Relaxed structures: SrZr0.25Ti0.75O3/CaSnO3 on NdGaO3(001)

Each layer is strained to the substrate's lattice, and an alloy is one ordered cell. In a superlattice, the layers' middles were held while the interfaces relaxed.

A superlattice of the two layers (Ca11O72Sn11Sr13Ti10Zr3), relaxed in r2SCAN:
120
Lattice="5.47 0 0 0 5.47 0 0.0002 0.0004 48.392" pbc="T T T"
Ti 2.673 2.709 0.03
Sn 0.015 5.439 0.017
O 3.824 1.146 0.26
O 4.325 3.804 0.263
Ca 5.421 2.495 1.913
Ca 2.78 5.214 1.906
O 0.488 0.152 2.012
O 2.282 2.86 1.95
O 4.409 3.79 3.546
O 3.774 1.046 3.558
Sn 2.741 2.726 3.997
Sn 5.449 5.465 4.013
O 1.063 1.651 4.427
O 1.656 4.377 4.422
Ca 2.658 0.261 6.007
O 3.274 2.547 6.016
Ca 0.07 2.995 6.015
O 4.924 5.281 6.022
O 1.066 1.661 7.607
O 1.669 4.396 7.607
Sn 0 0 8.039
Sn 2.735 2.735 8.039
O 3.801 1.074 8.471
O 4.404 3.809 8.471
O 0.541 0.183 10.049
Ca 5.406 2.467 10.049
O 2.194 2.918 10.049
Ca 2.799 5.202 10.049
O 3.801 1.074 11.627
O 4.404 3.809 11.627
Sn 0 0 12.058
Sn 2.735 2.735 12.058
O 1.066 1.661 12.49
O 1.669 4.396 12.49
Ca 2.671 0.268 14.068
O 3.276 2.552 14.068
Ca 0.064 3.003 14.068
O 4.929 5.287 14.068
O 1.066 1.659 15.628
O 1.666 4.396 15.648
Sn 5.464 0.006 16.066
Sn 2.734 2.733 16.071
O 3.795 1.072 16.51
O 4.403 3.812 16.508
O 0.524 0.206 18.065
Ca 5.405 2.488 18.09
O 2.202 2.891 18.069
Ca 2.787 5.197 18.099
O 3.787 1.069 19.727
O 4.39 3.81 19.686
Sn 2.711 2.732 20.088
Sn 0.012 5.469 20.057
O 1.69 4.424 20.359
O 1.023 1.701 20.519
O 5.168 5.308 22.101
Sr 2.689 0.183 22.173
O 3.129 2.732 22.162
Ca 0 2.937 22.198
O 1.137 1.719 23.89
Zr 5.458 0.051 24.149
Ti 2.785 2.778 24.146
O 1.691 4.339 24.073
O 3.754 1.128 24.337
O 4.373 3.77 24.325
O 0.136 0.051 26.235
O 2.61 2.737 26.201
Sr 0.019 2.732 26.267
Sr 2.739 5.445 26.28
O 4.196 1.456 28.144
O 4.029 4.186 28.124
Ti 2.728 2.722 28.183
O 1.28 4.012 28.234
Ti 0.011 5.465 28.186
O 1.471 1.273 28.253
O 5.432 0 30.134
Sr 5.466 2.731 30.128
Sr 2.744 5.46 30.13
O 2.771 2.746 30.181
Zr 0 0 32.217
O 3.744 1.104 32.216
O 1.104 1.726 32.217
Ti 2.735 2.735 32.217
O 4.366 3.744 32.217
O 1.726 4.366 32.217
O 0 0 34.305
Sr 2.735 0 34.315
Sr 0 2.735 34.315
O 2.735 2.735 34.262
Ti 0 0 36.26
O 1.48 1.256 36.26
O 4.215 1.48 36.261
Ti 2.735 2.735 36.26
O 1.255 3.99 36.26
O 3.99 4.215 36.26
O 0 0 38.215
Sr 2.735 0 38.206
Sr 0 2.735 38.206
O 2.735 2.735 38.259
Zr 0.003 0.004 40.312
O 3.749 1.116 40.335
O 1.097 1.737 40.293
Ti 2.724 2.741 40.323
O 4.361 3.756 40.336
O 1.731 4.379 40.293
O 0.071 0.003 42.416
Sr 2.731 0.012 42.415
Sr 0.005 2.746 42.416
O 2.668 2.741 42.359
O 4.18 1.455 44.284
O 4.021 4.192 44.287
Ti 5.461 0.023 44.371
O 1.43 1.312 44.444
Ti 2.748 2.758 44.38
O 1.297 4.046 44.447
Sr 2.732 0.048 46.291
Sr 5.462 2.777 46.293
O 5.285 5.455 46.346
O 2.907 2.714 46.355
O 1.134 1.657 48.171
O 1.689 4.336 48.171
